Relaxed structures from a DFT study of an N vacancy near the interface of Si3N4 on the polar faces of Al0.25Ga0.75N

They can include metastable forms and reference structures, such as a clean host or a free molecule. Learned potentials proposed many of the starting structures, and made any amorphous part.

A reaction's end (Al20Ga55H23N145Si50, charge +1), relaxed in r2SCAN:
293
Lattice="11.4786 0 0 -0.4415 11.4701 0 -0.3003 -0.2072 23.7841" pbc="T T T"
H 7.258 10.324 0.019
N 10.191 1.205 0.475
N 0.037 6.634 0.542
N 9.171 4.411 0.682
N 6.985 1.986 0.784
N 3.828 2.719 0.834
N 0.745 3.525 0.84
N 6.085 5.032 0.767
N 2.118 8.902 0.837
N 10.555 9.684 0.818
N 4.299 11.084 0.775
N 1.629 0.422 0.947
N 8.298 7.374 0.92
N 5.237 8.046 0.908
N 3.094 5.809 0.951
N 7.46 10.427 1.004
Ga 8.737 2.502 1.237
Ga 10.134 7.861 1.327
Al 9.242 10.973 1.304
Ga 6.529 0.284 1.418
Ga 3.354 0.898 1.431
Al 0.398 1.684 1.352
Ga 5.682 3.194 1.393
Ga 10.947 4.876 1.399
Ga 7.83 5.575 1.443
Al 4.758 6.273 1.444
Ga 1.784 7.054 1.371
Al 0.832 10.192 1.406
Ga 2.572 4.099 1.453
Ga 6.98 8.636 1.537
Ga 3.894 9.335 1.487
N 9.22 10.945 3.227
N 0.349 1.762 3.271
N 8.782 2.522 3.252
N 10.956 4.852 3.315
N 10.094 7.848 3.294
N 0.852 10.082 3.32
N 6.518 0.213 3.368
N 3.483 0.959 3.381
N 5.653 3.326 3.355
N 2.566 4.06 3.404
N 7.817 5.553 3.371
N 4.816 6.333 3.37
N 1.725 7.118 3.373
N 3.887 9.326 3.415
N 6.94 8.619 3.451
Ga 1.676 0.452 3.909
Ga 10.089 1.249 3.934
Ga 6.989 2.02 3.921
Ga 9.194 4.291 3.947
Al 3.032 5.833 3.914
Ga 10.539 9.658 3.919
Ga 3.893 2.758 3.98
Ga 0.795 3.524 3.963
Al 6.077 5.06 3.966
Ga -0.042 6.615 3.988
Ga 8.324 7.348 3.969
Al 5.203 8.083 4.001
Al 2.127 8.863 3.988
Ga 7.448 10.444 3.954
Ga 4.335 11.149 4.025
N 2.985 5.849 5.846
N 1.683 0.469 5.889
N 10.088 1.237 5.893
N 6.978 1.964 5.899
N 3.884 2.756 5.927
N 0.76 3.554 5.925
N 9.24 4.308 5.908
N 6.093 5.046 5.856
N 8.322 7.369 5.921
N 5.175 8.134 5.886
N 2.153 8.86 5.894
N 10.528 9.663 5.878
N 7.414 10.467 5.912
N -0.045 6.569 5.952
N 4.361 11.135 5.981
Al 6.537 0.221 6.522
Ga 8.749 2.503 6.505
Ga 5.657 3.259 6.524
Ga 2.558 4.056 6.514
Al 10.969 4.811 6.526
Ga 7.856 5.558 6.48
Ga 4.76 6.323 6.504
Al 1.713 7.105 6.482
Ga 10.105 7.891 6.516
Ga 6.954 8.662 6.463
Al 3.881 9.374 6.514
Ga 0.826 10.155 6.539
Ga 9.202 10.928 6.531
Ga 3.445 0.969 6.553
Ga 0.376 1.745 6.552
N 6.53 0.218 8.431
N 10.974 4.805 8.434
N 7.797 5.567 8.437
N 1.721 7.109 8.379
N 6.907 8.656 8.428
N 3.911 9.334 8.407
N 3.417 1.003 8.52
N 0.408 1.707 8.53
N 8.742 2.505 8.455
N 5.621 3.281 8.488
N 2.599 4.01 8.482
N 4.812 6.316 8.468
N 10.078 7.945 8.482
N 0.842 10.199 8.521
N 9.202 10.928 8.488
Ga 8.254 7.398 8.902
Ga 9.173 4.299 9.031
Al 6.079 5.028 9.037
Ga -0.031 6.629 9.015
Al 5.194 8.089 9.02
Ga 10.08 1.245 9.107
Ga 6.966 1.995 9.093
Al 3.887 2.756 9.095
Ga 0.832 3.522 9.13
Ga 3.01 5.814 9.081
Ga 2.152 8.87 9.112
Ga 7.423 10.428 9.083
Ga 4.304 11.138 9.057
Al 1.715 0.463 9.161
Ga 10.554 9.723 9.172
H 9.622 6.161 9.953
H 9.174 6.591 10.387
N 6.088 4.967 10.936
N 5.228 8.065 10.904
N 3.89 2.757 10.996
N 9.155 4.295 10.981
N 2.965 5.829 11.031
N 0.025 6.664 10.969
N 7.447 10.352 11.041
N 4.269 11.041 10.999
N 1.696 0.467 11.089
N 10.063 1.29 11.054
N 7.033 1.949 11.068
N 0.805 3.5 11.133
N 2.203 8.81 11.085
N 10.586 9.806 11.207
Ga 10.962 4.864 11.538
Ga 7.084 8.452 11.475
Ga 6.473 0.118 11.594
Al 8.773 2.55 11.595
Ga 5.649 3.18 11.641
Ga 7.759 5.524 11.649
Ga 4.769 6.267 11.553
Al 3.963 9.262 11.605
Ga 3.487 0.965 11.708
Al 0.347 1.706 11.656
Al 1.719 7.072 11.692
Ga 10.335 8.012 11.707
Ga 2.598 4.049 11.787
Ga 9.114 11.031 11.772
Ga 1.012 10.156 11.882
H 0.228 1.497 13.231
H 3.723 1.112 13.285
N 6.098 -0.007 13.424
N 8.948 2.937 13.395
N 5.026 6.1 13.443
N 7.003 8.261 13.403
N 10.81 5.194 13.459
N 8.1 5.77 13.496
N 10.009 7.808 13.516
N 4.074 8.69 13.547
N 1.406 7.157 13.555
N 5.575 3.13 13.722
N 2.952 4.28 13.656
N 9.03 -0.011 13.803
N 1.59 9.837 13.816
H 6.548 3.375 13.94
H -0.003 4.517 13.877
Si 9.172 4.551 13.942
H 4.285 9.624 13.941
Si 8.398 7.422 14.011
Si 5.504 7.615 14.027
Si -0.183 6.815 14.146
Si 4.557 4.652 14.212
H 0.451 2.638 14.304
Si 2.402 8.35 14.323
H 9.331 10.966 14.358
Si 5.606 1.329 14.453
Si 6.963 11.176 14.486
Si 8.844 1.714 14.578
N 0.554 3.387 15.002
N 7.264 1.377 15.142
Si 2.177 3.895 15.124
Si 0.904 10.604 15.114
N 1.528 0.806 15.377
N 10.677 10.641 15.532
N 9.21 4.321 15.607
N 3.377 2.735 15.703
N 5.701 7.656 15.738
N 8.473 7.856 15.709
N 4.662 0.458 15.769
N 10.101 1.831 15.774
N 6.599 10.17 15.787
N 4.714 4.835 15.939
N -0.377 6.784 15.879
Si 10.624 3.451 16.038
N 2.819 8.043 16.002
Si -0.096 0.801 16.144
Si 3.026 1.176 16.146
H 9.052 5.111 16.219
N 1.953 5.253 16.245
Si 7.043 8.585 16.303
Si 4.383 7.925 16.742
N 1.293 10.014 16.748
Si 4.544 3.344 16.84
Si 9.81 7.582 16.759
Si 5.276 10.861 16.782
H 6.434 2.068 16.931
Si 0.508 5.742 17.021
Si 3.448 5.394 17.053
Si -0.358 10.192 17.156
N 4.254 9.57 17.382
N 11.08 4.204 17.475
Si 2.519 9.161 17.458
N 5.702 2.366 17.581
H 6.816 6.04 17.693
N 2.595 1.354 17.79
N 10.303 8.912 17.795
N -0.139 0.309 17.864
N 9.401 6.428 17.943
N 4.065 6.701 17.947
N 6.856 0.119 18.031
N 3.496 4.004 18.05
N 7.089 8.762 18.011
H 2.042 0.616 18.2
N 0.609 6.744 18.447
H 8.742 2.135 18.519
Si 7.929 5.987 18.654
Si 7.374 10.358 18.739
Si 2.673 2.734 18.795
Si 10.064 3.881 18.918
Si 5.916 1.277 19.013
N 9.648 2.201 18.977
N 8.359 4.424 19.201
Si 10.57 6.508 19.232
N 2.111 8.848 19.19
Si 10.364 0.68 19.281
N 8.981 10.667 19.361
Si 10.112 9.293 19.502
Si 6.503 8.122 19.578
Si 4.279 6.277 19.677
N 4.979 -0.065 19.81
N 1.3 3.028 19.825
Si 1.609 7.268 19.801
N 10.933 4.975 19.937
N 3.816 2.303 19.977
N 5.428 4.902 20.018
N 2.569 5.859 20.129
N 7.501 6.859 20.104
N 4.894 7.923 20.126
N 6.403 2.475 20.234
N 9.901 7.768 20.174
N 6.641 9.752 20.176
Si 7.113 4.043 20.299
N 2.142 0.32 20.364
Si 1.72 10.065 20.436
Si 1.129 4.653 20.475
N -0.025 9.887 20.452
Si 4.896 3.371 20.614
Si 3.775 0.742 20.651
Si 4.782 9.736 20.66
Si 1.127 1.596 20.911
N 10.987 0.935 21
H -0.386 10.699 20.971
Si 8.696 7.372 21.327
N 0.707 7.369 21.418
H 0.167 8.234 21.377
N 3.138 9.878 21.531
Si 7.262 10.094 21.775
N 8.367 0.284 22.012
N 7.347 4.323 22.038
N 0.777 4.831 22.188
N 9.547 6.03 22.219
N 8.208 8.746 22.18
H 7.559 0.832 22.334
N 4.071 0.945 22.33
N 4.506 3.651 22.269
N 5.531 10.149 22.264
Si 9.804 1.259 22.373
N 1.665 2.297 22.398
N 10.105 3.038 22.378
H 5.473 6.147 22.394
Si -0.162 6.243 22.503
Si 8.956 4.407 22.69
Si 5.763 4.756 22.796
Si 4.048 10.83 22.809
Si 3.42 2.416 22.897
Si 0.367 3.351 22.899
H 1.893 8.673 23.599
H 10.201 9.451 23.577
H 7.941 7.326 23.692
H 4.968 7.898 23.671

A reaction's end (Al20Ga55H23N145Si50, charge +1), relaxed in r2SCAN:
293
Lattice="11.4786 0 0 -0.4415 11.4701 0 -0.3003 -0.2072 23.7841" pbc="T T T"
H 7.276 10.306 0.022
N 10.193 1.196 0.475
N 0.038 6.629 0.543
N 9.172 4.405 0.682
N 6.986 1.975 0.783
N 3.827 2.712 0.834
N 0.746 3.519 0.839
N 6.085 5.025 0.769
N 2.121 8.895 0.844
N 10.558 9.676 0.823
N 4.3 11.076 0.777
N 8.3 7.367 0.923
N 5.24 8.041 0.911
N 1.63 0.412 0.95
N 3.095 5.804 0.951
N 7.466 10.417 1.008
Ga 8.739 2.492 1.232
Ga 10.135 7.853 1.331
Al 9.247 10.964 1.312
Ga 6.532 0.272 1.418
Ga 3.355 0.89 1.432
Al 0.4 1.676 1.351
Ga 5.683 3.184 1.388
Ga 10.95 4.871 1.397
Ga 7.831 5.567 1.443
Al 4.758 6.268 1.446
Ga 1.785 7.047 1.375
Al 0.834 10.183 1.414
Ga 2.574 4.094 1.453
Ga 6.983 8.628 1.544
Ga 3.897 9.328 1.494
N 8.786 2.505 3.245
N 9.224 10.928 3.237
N 0.353 1.752 3.271
N 5.654 3.312 3.349
N 10.963 4.844 3.311
N 10.095 7.837 3.298
N 0.852 10.069 3.329
N 6.523 0.197 3.37
N 3.485 0.947 3.382
N 2.57 4.053 3.404
N 7.819 5.54 3.372
N 4.816 6.327 3.371
N 1.726 7.109 3.378
N 3.891 9.314 3.423
N 6.944 8.606 3.458
Ga 1.678 0.44 3.911
Ga 10.094 1.235 3.935
Ga 6.992 2.006 3.915
Ga 9.202 4.274 3.933
Al 3.034 5.826 3.919
Ga 10.541 9.64 3.933
Ga 3.894 2.747 3.977
Ga 0.8 3.514 3.96
Al 6.073 5.048 3.957
Ga -0.041 6.607 3.993
Ga 8.327 7.336 3.974
Al 5.21 8.074 4.012
Al 2.131 8.852 3.997
Ga 7.452 10.429 3.966
Ga 4.339 11.138 4.028
N 6.081 5.029 5.843
N 1.685 0.452 5.891
N 10.095 1.215 5.892
N 6.982 1.948 5.892
N 3.881 2.742 5.922
N 0.768 3.542 5.92
N 9.255 4.281 5.886
N 2.988 5.844 5.853
N 8.325 7.343 5.927
N 5.189 8.125 5.901
N 2.16 8.849 5.905
N 10.529 9.634 5.899
N 7.42 10.445 5.929
N -0.045 6.56 5.957
N 4.364 11.122 5.985
Ga 7.857 5.515 6.439
Al 6.541 0.207 6.522
Ga 8.756 2.483 6.495
Ga 5.655 3.241 6.513
Ga 2.563 4.047 6.514
Al 10.977 4.797 6.517
Ga 4.764 6.314 6.51
Al 1.712 7.095 6.494
Ga 10.098 7.864 6.544
Ga 6.97 8.638 6.496
Al 3.888 9.362 6.525
Ga 0.828 10.141 6.549
Ga 9.21 10.91 6.541
Ga 3.446 0.956 6.552
Ga 0.382 1.735 6.55
N 6.536 0.205 8.43
N 8.752 2.484 8.442
N 10.983 4.798 8.421
N 7.796 5.478 8.369
N 1.707 7.102 8.392
N 3.926 9.323 8.421
N 3.418 0.993 8.518
N 0.418 1.704 8.527
N 5.612 3.259 8.473
N 2.605 4.01 8.481
N 4.821 6.315 8.479
N 10.046 7.896 8.54
N 6.956 8.611 8.48
N 0.839 10.187 8.529
N 9.216 10.913 8.5
Ga 8.257 7.265 8.898
Ga 9.196 4.285 8.998
Al 6.072 4.998 9.023
Ga -0.054 6.608 9.038
Al 5.222 8.086 9.035
Ga 10.091 1.238 9.102
Ga 6.973 1.993 9.077
Al 3.883 2.749 9.092
Ga 0.838 3.522 9.126
Ga 3.009 5.816 9.086
Ga 2.154 8.862 9.116
Ga 7.436 10.421 9.079
Ga 4.308 11.135 9.061
Al 1.718 0.459 9.165
Ga 10.558 9.709 9.21
H 7.897 6.768 10.527
N 9.193 4.311 10.927
N 6.057 4.951 10.923
N 5.271 8.1 10.93
N 10.081 1.328 11.044
N 3.878 2.77 10.994
N 2.959 5.865 11.037
N -0.052 6.702 10.967
N 7.445 10.495 11.042
N 4.273 11.061 11.005
N 1.712 0.499 11.091
N 7.035 2.005 11.054
N 0.809 3.534 11.127
N 2.202 8.824 11.086
N 10.645 9.879 11.236
H 8.65 8.268 11.287
Ga 10.957 4.901 11.523
Ga 6.457 0.215 11.593
Al 0.362 1.739 11.649
Al 8.788 2.58 11.569
Ga 5.63 3.203 11.637
Ga 7.778 5.472 11.555
Ga 4.782 6.276 11.559
Ga 6.965 8.754 11.631
Al 3.948 9.282 11.611
Ga 3.485 0.988 11.711
Al 1.676 7.096 11.684
Ga 10.246 8.078 11.709
Ga 2.597 4.076 11.785
Ga 9.157 11.083 11.781
Ga 1.017 10.187 11.888
H 0.232 1.524 13.223
H 3.755 1.135 13.291
N 6.103 0.008 13.421
N 8.943 2.965 13.371
N 10.816 5.218 13.447
N 8.128 5.809 13.4
N 5.033 6.101 13.448
N 6.995 8.272 13.438
N 10.036 7.85 13.549
N 1.411 7.171 13.552
N 4.077 8.697 13.553
N 5.571 3.14 13.719
N 2.952 4.288 13.657
N 9.032 0.016 13.802
N 1.602 9.857 13.82
H 6.546 3.382 13.93
H 0.003 4.541 13.864
Si 9.174 4.585 13.907
Si 8.425 7.437 13.998
Si 5.491 7.61 14.047
H 4.289 9.628 13.954
Si -0.179 6.842 14.147
Si 4.556 4.654 14.215
H 0.445 2.66 14.295
Si 2.4 8.362 14.324
Si 5.591 1.341 14.448
H 9.335 11 14.362
Si 6.966 11.205 14.493
Si 8.838 1.746 14.564
N 0.549 3.405 14.996
N 7.259 1.403 15.137
Si 2.174 3.905 15.124
Si 0.9 10.619 15.113
N 1.522 0.821 15.375
N 10.67 10.66 15.527
N 9.2 4.354 15.575
N 3.375 2.744 15.702
N 8.465 7.843 15.708
N 4.658 0.464 15.768
N 10.092 1.855 15.763
N 5.695 7.662 15.751
N 6.598 10.181 15.782
N 4.714 4.84 15.942
N -0.373 6.789 15.882
Si 10.611 3.477 16.021
N 2.814 8.053 16.005
Si -0.105 0.821 16.139
Si 3.022 1.185 16.145
H 9.035 5.135 16.196
N 1.953 5.258 16.25
Si 7.042 8.592 16.3
N 1.284 10.027 16.747
Si 4.543 3.349 16.841
Si 9.809 7.584 16.756
Si 4.376 7.933 16.753
Si 5.273 10.868 16.782
H 6.431 2.074 16.93
Si 0.505 5.749 17.021
Si 3.447 5.398 17.056
Si -0.37 10.206 17.15
N 4.248 9.579 17.385
N 11.065 4.214 17.466
Si 2.509 9.172 17.456
N 5.699 2.369 17.582
H 6.812 6.047 17.692
N 2.594 1.358 17.79
N 10.297 8.921 17.789
N -0.151 0.323 17.858
N 9.398 6.435 17.944
N 6.854 0.124 18.03
N 4.061 6.705 17.952
N 7.086 8.77 18.008
N 3.495 4.008 18.053
H 2.04 0.62 18.198
N 0.606 6.748 18.45
H 8.734 2.141 18.521
Si 7.927 5.993 18.652
Si 7.372 10.364 18.739
Si 2.671 2.737 18.796
Si 10.057 3.886 18.913
Si 5.914 1.28 19.014
N 9.639 2.207 18.98
N 8.353 4.429 19.198
Si 10.566 6.511 19.232
N 2.108 8.851 19.189
Si 10.359 0.687 19.279
N 8.979 10.672 19.36
Si 10.11 9.297 19.498
Si 6.502 8.127 19.576
Si 4.276 6.28 19.68
N 4.978 -0.061 19.811
N 1.296 3.03 19.823
Si 1.607 7.271 19.801
N 10.928 4.976 19.935
N 3.812 2.305 19.98
N 5.424 4.906 20.021
N 2.566 5.863 20.131
N 7.498 6.864 20.104
N 4.893 7.926 20.126
N 6.4 2.479 20.234
N 9.899 7.773 20.173
N 6.64 9.756 20.175
Si 7.109 4.048 20.298
N 2.14 0.322 20.362
N -0.028 9.891 20.449
Si 1.717 10.067 20.435
Si 1.125 4.655 20.473
Si 4.894 3.373 20.615
Si 3.773 0.743 20.652
Si 4.78 9.738 20.659
Si 1.125 1.597 20.909
N 10.985 0.937 20.997
H -0.389 10.703 20.966
Si 8.694 7.376 21.327
N 0.705 7.371 21.42
H 0.163 8.235 21.378
N 3.136 9.879 21.53
Si 7.259 10.096 21.775
N 8.364 0.285 22.012
N 7.345 4.325 22.038
N 0.773 4.83 22.187
N 9.546 6.031 22.219
N 8.205 8.749 22.181
H 7.558 0.834 22.335
N 4.069 0.942 22.332
N 4.505 3.649 22.271
N 5.529 10.148 22.264
Si 9.803 1.256 22.372
N 1.663 2.295 22.396
N 10.104 3.036 22.38
H 5.467 6.145 22.398
Si -0.163 6.243 22.504
Si 8.955 4.406 22.69
Si 5.761 4.754 22.798
Si 4.046 10.827 22.81
Si 3.418 2.413 22.897
Si 0.367 3.35 22.898
H 1.894 8.668 23.606
H 10.206 9.445 23.583
H 7.942 7.32 23.695
H 4.972 7.895 23.674

A reaction's end (Al20Ga55H23N145Si50, charge +1), relaxed in HSE06:
293
Lattice="11.4786 0 0 -0.4415 11.4701 0 -0.3003 -0.2072 23.7841" pbc="T T T"
H 7.311 10.301 0.024
N 10.197 1.196 0.475
N 0.038 6.628 0.536
N 9.173 4.405 0.679
N 6.992 1.974 0.805
N 3.831 2.71 0.832
N 0.75 3.519 0.836
N 6.089 5.022 0.767
N 10.563 9.676 0.834
N 4.305 11.071 0.77
N 8.306 7.367 0.925
N 5.245 8.038 0.919
N 2.123 8.896 0.85
N 1.636 0.41 0.964
N 3.099 5.802 0.972
N 7.474 10.413 1.013
Ga 8.745 2.492 1.238
Ga 10.14 7.853 1.337
Al 9.253 10.964 1.324
Ga 6.539 0.266 1.419
Ga 3.364 0.888 1.432
Al 0.405 1.675 1.354
Ga 5.686 3.185 1.392
Ga 10.952 4.869 1.392
Ga 7.833 5.567 1.442
Ga 1.786 7.047 1.374
Al 0.838 10.183 1.427
Ga 2.577 4.088 1.455
Al 4.764 6.264 1.454
Ga 6.988 8.625 1.549
Ga 3.901 9.325 1.495
N 9.228 10.926 3.246
N 0.357 1.749 3.273
N 8.794 2.505 3.252
N 10.965 4.84 3.308
N 10.101 7.832 3.302
N 0.859 10.067 3.338
N 6.53 0.193 3.373
N 3.495 0.946 3.382
N 5.662 3.311 3.354
N 2.575 4.046 3.405
N 7.827 5.538 3.37
N 4.827 6.323 3.378
N 1.73 7.106 3.375
N 3.899 9.313 3.424
N 6.95 8.604 3.46
Ga 1.687 0.441 3.908
Ga 10.099 1.233 3.939
Ga 6.999 2.003 3.918
Ga 9.206 4.275 3.941
Al 3.04 5.821 3.91
Ga 10.546 9.635 3.937
Ga 3.903 2.746 3.98
Ga 0.803 3.513 3.959
Al 6.086 5.045 3.966
Ga -0.033 6.6 3.992
Ga 8.331 7.332 3.977
Al 5.217 8.071 4.015
Al 2.14 8.846 3.995
Ga 7.454 10.424 3.972
Ga 4.346 11.136 4.03
N 2.998 5.833 5.846
N 1.695 0.451 5.89
N 10.099 1.212 5.897
N 6.99 1.945 5.898
N 3.894 2.74 5.925
N 0.776 3.532 5.918
N 9.257 4.283 5.897
N 6.102 5.028 5.854
N 8.333 7.342 5.924
N 5.197 8.12 5.902
N 2.168 8.843 5.9
N 10.535 9.63 5.901
N 7.423 10.437 5.936
N -0.032 6.549 5.95
N 4.37 11.121 5.986
Al 6.547 0.203 6.524
Ga 0.387 1.727 6.55
Ga 8.763 2.482 6.504
Ga 5.667 3.242 6.519
Ga 2.57 4.041 6.51
Al 10.987 4.788 6.515
Ga 7.871 5.53 6.466
Ga 4.772 6.307 6.503
Al 1.725 7.085 6.483
Ga 10.107 7.85 6.54
Ga 6.979 8.627 6.508
Al 3.896 9.358 6.517
Ga 0.838 10.137 6.536
Ga 9.212 10.904 6.542
Ga 3.454 0.956 6.553
N 6.537 0.205 8.436
N 10.999 4.78 8.418
N 7.816 5.497 8.41
N 1.73 7.091 8.382
N 3.926 9.324 8.413
N 3.427 0.994 8.521
N 0.418 1.69 8.527
N 8.761 2.483 8.452
N 5.629 3.266 8.481
N 2.613 3.999 8.477
N 4.825 6.302 8.468
N 10.082 7.868 8.507
N 6.951 8.594 8.482
N 0.858 10.183 8.519
N 9.214 10.899 8.505
Ga 9.211 4.284 9.012
Al 6.09 5.008 9.038
Ga -0.03 6.588 9.007
Ga 8.273 7.267 9
Al 5.209 8.073 9.017
Ga 10.091 1.225 9.107
Ga 6.98 1.992 9.083
Al 3.899 2.751 9.095
Ga 0.85 3.504 9.122
Ga 3.023 5.801 9.078
Ga 2.163 8.851 9.106
Ga 7.415 10.407 9.079
Ga 4.309 11.13 9.06
Al 1.726 0.455 9.16
Ga 10.586 9.686 9.166
H 8.862 9.221 10.196
H 8.743 8.515 10.444
N 9.196 4.352 10.936
N 6.133 5.005 10.928
N 0.02 6.649 10.945
N 5.174 8.077 10.91
N 3.916 2.78 10.997
N 2.976 5.831 11.03
N 4.265 11.053 11.005
N 1.712 0.487 11.084
N 10.063 1.307 11.051
N 7.04 1.986 11.055
N 0.819 3.506 11.123
N 2.181 8.814 11.082
N 7.41 10.406 11.077
N 10.637 9.829 11.252
Ga 10.971 4.868 11.52
Ga 7.871 5.741 11.478
Ga 6.453 0.19 11.604
Al 0.354 1.719 11.643
Al 8.78 2.605 11.561
Ga 5.682 3.242 11.631
Ga 4.787 6.25 11.555
Ga 6.874 8.616 11.587
Al 3.916 9.281 11.607
Ga 3.495 0.996 11.702
Al 1.726 7.066 11.682
Ga 10.449 8.016 11.74
Ga 2.607 4.052 11.783
Ga 9.125 11.066 11.804
Ga 1.022 10.19 11.893
H 0.236 1.498 13.218
H 3.718 1.136 13.287
N 6.093 0.033 13.433
N 8.941 2.96 13.364
N 10.807 5.208 13.441
N 8.102 5.805 13.416
N 6.976 8.269 13.432
N 5.011 6.098 13.451
N 1.385 7.18 13.543
N 10.005 7.824 13.517
N 4.061 8.693 13.552
N 5.569 3.146 13.73
N 2.942 4.289 13.657
N 9.022 0.017 13.811
N 1.594 9.857 13.823
H -0.019 4.529 13.87
Si 9.15 4.584 13.888
H 6.538 3.4 13.951
Si 8.394 7.416 13.997
Si 5.475 7.603 14.047
H 4.275 9.621 13.95
Si -0.198 6.817 14.146
Si 4.543 4.649 14.22
H 0.448 2.654 14.306
Si 2.388 8.365 14.324
H 9.321 11.006 14.376
Si 5.6 1.364 14.461
Si 6.954 11.217 14.498
Si 8.838 1.752 14.563
N 0.546 3.405 14.997
N 7.262 1.41 15.147
Si 2.169 3.912 15.127
Si 0.9 10.623 15.118
N 1.523 0.823 15.382
N 10.672 10.666 15.525
N 9.196 4.345 15.558
N 3.369 2.753 15.703
N 5.687 7.665 15.748
N 8.458 7.858 15.698
N 4.658 0.484 15.771
N 10.096 1.856 15.758
N 6.587 10.188 15.782
N 4.694 4.846 15.947
N -0.392 6.789 15.874
Si 10.604 3.479 16.011
N 2.806 8.054 16.003
Si -0.103 0.824 16.139
Si 3.022 1.195 16.147
H 9.017 5.12 16.181
N 1.936 5.261 16.253
Si 7.032 8.601 16.293
Si 4.37 7.938 16.749
N 1.277 10.027 16.746
Si 4.529 3.356 16.846
Si 9.796 7.588 16.753
Si 5.265 10.877 16.781
H 6.414 2.072 16.933
Si 0.484 5.749 17.019
Si 3.43 5.404 17.058
Si -0.375 10.21 17.148
N 4.237 9.585 17.371
N 11.048 4.223 17.459
Si 2.503 9.17 17.451
N 5.682 2.371 17.581
H 6.803 6.058 17.696
N 2.586 1.369 17.788
N 10.289 8.923 17.782
N -0.154 0.325 17.855
N 9.392 6.438 17.94
N 4.048 6.713 17.949
N 6.836 0.13 18.03
N 7.078 8.777 18.003
N 3.487 4.016 18.059
H 2.032 0.631 18.194
N 0.595 6.754 18.44
H 8.724 2.15 18.554
Si 7.922 5.999 18.652
Si 7.361 10.371 18.732
Si 2.671 2.74 18.801
Si 10.052 3.895 18.907
Si 5.894 1.29 19.014
N 9.644 2.215 18.977
N 8.349 4.436 19.198
Si 10.56 6.519 19.23
N 2.104 8.851 19.181
Si 10.358 0.692 19.278
N 8.971 10.68 19.349
Si 10.1 9.304 19.487
Si 6.496 8.131 19.57
Si 4.268 6.286 19.674
N 4.975 -0.06 19.808
N 1.299 3.037 19.826
Si 1.596 7.272 19.79
N 10.927 4.983 19.928
N 3.818 2.298 19.975
N 5.417 4.912 20.029
N 2.557 5.868 20.123
N 7.492 6.867 20.1
N 4.889 7.933 20.116
N 6.395 2.491 20.226
N 9.888 7.781 20.168
N 6.636 9.76 20.168
Si 7.1 4.062 20.297
N 2.134 0.325 20.355
N -0.031 9.896 20.43
Si 1.714 10.069 20.422
Si 1.121 4.664 20.47
Si 4.892 3.373 20.615
Si 3.767 0.735 20.654
Si 4.778 9.746 20.651
Si 1.124 1.604 20.906
H -0.389 10.707 20.948
N 10.985 0.938 20.997
Si 8.685 7.378 21.322
H 0.141 8.225 21.348
N 0.688 7.366 21.398
N 3.135 9.893 21.515
Si 7.256 10.095 21.768
N 8.37 0.278 22.019
N 7.343 4.328 22.035
N 0.767 4.83 22.182
N 9.54 6.032 22.213
N 8.193 8.745 22.178
H 7.564 0.83 22.328
N 4.063 0.941 22.331
N 4.504 3.645 22.27
N 5.526 10.15 22.252
Si 9.808 1.254 22.377
N 1.663 2.298 22.395
N 10.104 3.033 22.384
H 5.457 6.141 22.399
Si -0.173 6.24 22.494
Si 8.954 4.405 22.689
Si 5.759 4.75 22.795
Si 4.048 10.828 22.803
Si 3.417 2.412 22.895
Si 0.364 3.349 22.895
H 1.89 8.679 23.614
H 10.215 9.452 23.596
H 7.952 7.323 23.7
H 4.978 7.882 23.684
